Relaxed structures from a DFT study of the Ti-terminated C49 TiSi2(010) / 7 atomic planes of N-terminated rock-salt TiN(111) / Ti-terminated C49 TiSi2(010) junction

They can include metastable forms and reference structures, such as a clean host or a free molecule. Learned potentials proposed many of the starting structures, and made any amorphous part.

One of the parted halves (Si18Ti12, net moment 5.7 μB), relaxed in r2SCAN with the first 12 atoms held:
30
Lattice="5.0711 0 0 -2.4815 7.5085 0 0 0 43" pbc="T T F"
Ti 0.672 1.949 33.425
Ti 3.226 4.452 33.425
Ti 0.708 6.955 33.425
Si 3.208 1.949 34.025
Si 0.69 4.452 34.025
Si -1.827 6.955 34.025
Si 1.931 0.698 35.601
Si -0.586 3.201 35.601
Si 1.967 5.704 35.601
Ti 4.467 0.698 36.201
Ti 1.949 3.201 36.201
Ti -0.568 5.704 36.201
Ti 1.932 0.698 26.84
Ti -0.586 3.201 26.84
Ti 1.968 5.703 26.841
Si 4.467 0.698 27.032
Si 1.95 3.2 27.038
Si -0.568 5.704 27.041
Si 0.672 1.948 28.752
Si 3.226 4.452 28.754
Si 0.71 6.956 28.753
Ti 3.208 1.949 29.452
Ti 0.691 4.452 29.452
Ti -1.827 6.955 29.452
Si 1.931 0.698 31.411
Si 4.467 0.698 31.433
Si -0.586 3.201 31.411
Si 1.949 3.201 31.433
Si -0.568 5.703 31.433
Si 1.967 5.704 31.411
